Relaxed structures from a DFT study of these cases:
- an inhibitor layer of benzoic acid (bound by PhCOOH + NH2* → C7H5O2* + NH3) on amorphous Si3N4 with 4.3 NH2 and 4.3 NH per nm²
- a full inhibitor layer of benzoic acid (bound by PhCOOH + NH2* → C7H5O2* + NH3) on amorphous Si3N4 with 4.3 NH2 and 4.3 NH per nm²

They can include metastable forms and reference structures, such as a clean host or a free molecule. Learned potentials proposed many of the starting structures, and made any amorphous part.

A slab (H28N46Si31), relaxed in r2SCAN+rVV10 with the first 39 atoms held:
105
Lattice="10.7284 0 0 0.5929 10.8538 0 0 0 30" pbc="T T F"
H 2.188 4.547 6
H 5.754 2.33 6.18
H 10.494 4.261 6.169
H 3.997 7.335 6.398
H 6.981 8.052 6.417
H 3.483 2.948 6.589
H 6.258 10.457 6.727
H 5.228 4.859 6.786
Si 1.007 4.577 6.898
H 1.956 8.568 7.009
H 10.335 1.802 7.178
N 3.734 6.919 7.282
Si 5.192 1.868 7.478
N 3.711 2.662 7.536
N 8.811 6.255 7.483
H 2.967 10.382 7.474
N 5.474 0.144 7.553
H 8.732 0.884 7.606
H 11.187 8.916 7.608
N 0.959 6.191 7.706
Si 7.428 7.49 7.714
N 8.138 0.096 7.828
Si 4.791 5.75 7.882
Si 2.231 7.385 7.867
N 10.335 8.554 8.019
N 1.193 3.546 8.275
Si 10.277 6.88 8.401
N 3.258 10.443 8.433
Si 10.619 2.415 8.501
N 6.178 6.616 8.522
Si 6.697 0.455 8.707
N 6.376 2.136 8.839
Si 2.889 3.427 8.774
Si 9.291 9.658 8.783
Si 8.696 4.95 8.914
N 7.897 8.588 8.904
N 9.094 3.269 8.985
N 3.942 4.813 9.137
N 2.371 7.853 9.543
Si 2.26 0.794 9.616
N 0.538 1.137 9.562
Si 3.485 9.26 9.629
Si 7.496 3.029 9.838
N 9.804 5.959 9.787
N 7.274 4.74 9.891
N 3.077 2.26 9.996
N 4.979 8.625 9.999
Si 6.638 8.917 10.039
Si 6.424 6.199 10.216
N 7.101 10.53 10.343
N 9.643 10.519 10.316
Si 3.916 5.1 10.822
N 3.426 10.559 10.807
Si 10.523 0.268 10.898
Si 1.961 7.07 11.101
N 7.038 7.588 11.097
N 5.012 6.284 11.249
N 2.291 5.348 11.266
N 7.787 2.46 11.459
Si 10.04 5.742 11.45
Si 8.422 10.338 11.511
Si 3.652 2.448 11.62
N 4.631 3.793 11.596
Si 4.698 7.945 11.615
N 0.963 9.683 11.612
N 10.532 4.113 11.833
N 11.108 7.057 11.759
N 3.032 7.995 12.141
N 4.739 1.269 12.238
N 10.479 1.356 12.269
Si 9.433 2.775 12.276
Si 4.376 10.706 12.262
Si 1.47 4.263 12.397
Si 10.634 8.577 12.423
N 8.956 8.863 12.377
Si 6.447 1.775 12.542
H 5.074 4.033 12.475
N 8.728 6.022 12.513
Si 7.919 7.507 12.542
N 2.224 2.694 12.58
N 5.261 9.278 12.586
Si 2.143 9.368 12.839
N 7.383 0.39 12.898
Si 1.268 1.398 13.224
H 8.589 5.322 13.233
N 2.943 10.832 13.317
H 5.766 9.12 13.452
H 7.85 10.674 13.721
N 6.192 2.841 13.854
N 9 3.204 13.906
N 0.857 8.815 13.877
N 1.621 4.982 13.954
N 7.03 7.633 14.032
H 1.313 5.938 14.057
H 6.883 3.496 14.183
H 6.378 6.886 14.24
H 8.536 2.457 14.412
H 5.33 2.825 14.372
H 9.847 3.417 14.425
H 0.963 8.148 14.627
H 1.349 4.418 14.748
N 0.78 1.831 14.83
H 7.616 7.78 14.845
H 10.736 1.272 15.172
H 1.539 1.738 15.496

A slab (C28H40N42O8Si31), relaxed in r2SCAN+rVV10 with the first 39 atoms held:
149
Lattice="10.7284 0 0 0.5929 10.8538 0 0 0 30" pbc="T T F"
H 2.188 4.547 6
H 5.754 2.33 6.18
H 10.494 4.261 6.169
H 3.997 7.335 6.398
H 6.981 8.052 6.417
H 3.483 2.948 6.589
H 6.258 10.457 6.727
H 5.228 4.859 6.786
Si 1.007 4.577 6.898
H 1.956 8.568 7.009
H 10.335 1.802 7.178
N 3.734 6.919 7.282
Si 5.192 1.868 7.478
N 3.711 2.662 7.536
N 8.811 6.255 7.483
H 2.967 10.382 7.474
N 5.474 0.144 7.553
H 8.732 0.884 7.606
H 11.187 8.916 7.608
N 0.959 6.191 7.706
Si 7.428 7.49 7.714
N 8.138 0.096 7.828
Si 4.791 5.75 7.882
Si 2.231 7.385 7.867
N 10.335 8.554 8.019
N 1.193 3.546 8.275
Si 10.277 6.88 8.401
N 3.258 10.443 8.433
Si 10.619 2.415 8.501
N 6.178 6.616 8.522
Si 6.697 0.455 8.707
N 6.376 2.136 8.839
Si 2.889 3.427 8.774
Si 9.291 9.658 8.783
Si 8.696 4.95 8.914
N 7.897 8.588 8.904
N 9.094 3.269 8.985
N 3.942 4.813 9.137
N 2.371 7.853 9.543
Si 2.259 0.797 9.612
N 0.538 1.138 9.562
Si 3.48 9.263 9.636
Si 7.492 3.032 9.836
N 9.799 5.963 9.786
N 7.272 4.74 9.888
N 3.085 2.264 9.989
N 4.979 8.647 10.03
Si 6.64 8.916 10.038
Si 6.419 6.198 10.213
N 7.109 10.528 10.344
N 9.647 10.512 10.316
Si 3.929 5.094 10.829
N 3.404 10.563 10.808
Si 10.523 0.261 10.901
Si 1.959 7.075 11.11
N 7.048 7.58 11.08
N 5.005 6.296 11.233
N 2.297 5.344 11.272
Si 10.032 5.751 11.449
N 7.757 2.464 11.463
Si 8.429 10.319 11.513
Si 3.663 2.455 11.607
Si 4.695 7.946 11.638
N 0.953 9.682 11.636
N 4.648 3.804 11.653
N 10.515 4.105 11.789
N 11.103 7.059 11.752
N 4.743 1.259 12.162
N 3.03 7.995 12.154
N 10.475 1.364 12.263
Si 9.414 2.776 12.293
Si 1.435 4.222 12.296
Si 4.369 10.709 12.252
N 8.948 8.846 12.378
Si 6.435 1.718 12.487
N 2.208 2.691 12.538
N 8.727 6.007 12.52
Si 7.932 7.481 12.507
Si 10.631 8.567 12.455
H 4.85 4.117 12.602
N 5.275 9.288 12.603
N 7.392 0.377 12.892
Si 2.133 9.36 12.862
Si 1.274 1.386 13.182
H 8.572 5.283 13.22
N 2.937 10.837 13.314
H 5.453 9.163 13.592
H 7.812 10.679 13.72
O 6.257 2.713 13.845
O 1.29 4.875 13.849
N 9.025 3.3 13.884
O 6.939 7.505 13.865
N 0.861 8.795 13.896
O 3.49 5.135 14.251
H 9.847 3.552 14.42
H 8.427 2.722 14.456
C 2.338 5.176 14.63
H 0.939 8.107 14.633
O 0.745 1.667 14.736
H 4.654 7.416 14.851
C 5.817 2.156 14.997
O 5.478 0.993 15.073
C 7.359 7.829 15.105
H 6.956 4.638 15.169
O 8.522 7.755 15.443
H 10.621 6.083 15.451
C 4.918 8.064 15.68
C 1.552 1.847 15.807
O 2.547 2.53 15.778
H 11.192 10.565 15.939
C 1.921 5.584 15.991
C 6.263 8.32 15.971
C 6.53 4.301 16.106
C 5.875 3.069 16.161
C 0.623 6.032 16.25
H 2.883 8.407 16.269
C 3.926 8.605 16.485
H 3.855 5.16 16.795
C 0.213 0.042 16.914
C 1.069 1.14 17.015
C 2.858 5.516 17.021
C 6.601 9.092 17.085
H 7.188 6.008 17.227
C 6.656 5.065 17.26
H 7.647 9.286 17.287
H 4.805 1.671 17.369
C 5.318 2.625 17.362
C 11.004 6.432 17.533
C 4.265 9.389 17.582
H 10.001 6.798 17.719
C 5.603 9.624 17.886
H 10.519 9.341 17.981
C 11.161 10.211 18.063
H 3.482 9.814 18.2
C 1.531 1.562 18.262
H 2.195 2.419 18.307
C 2.498 5.891 18.305
C 5.424 3.404 18.502
C 6.103 4.619 18.455
C 1.211 6.356 18.562
H 5.867 10.237 18.739
H 3.226 5.83 19.106
C 0.884 10.638 19.308
C 1.131 0.892 19.408
H 4.984 3.063 19.433
H 6.201 5.222 19.351
H 0.936 6.659 19.566
H 0.583 10.106 20.203
H 1.473 1.226 20.38
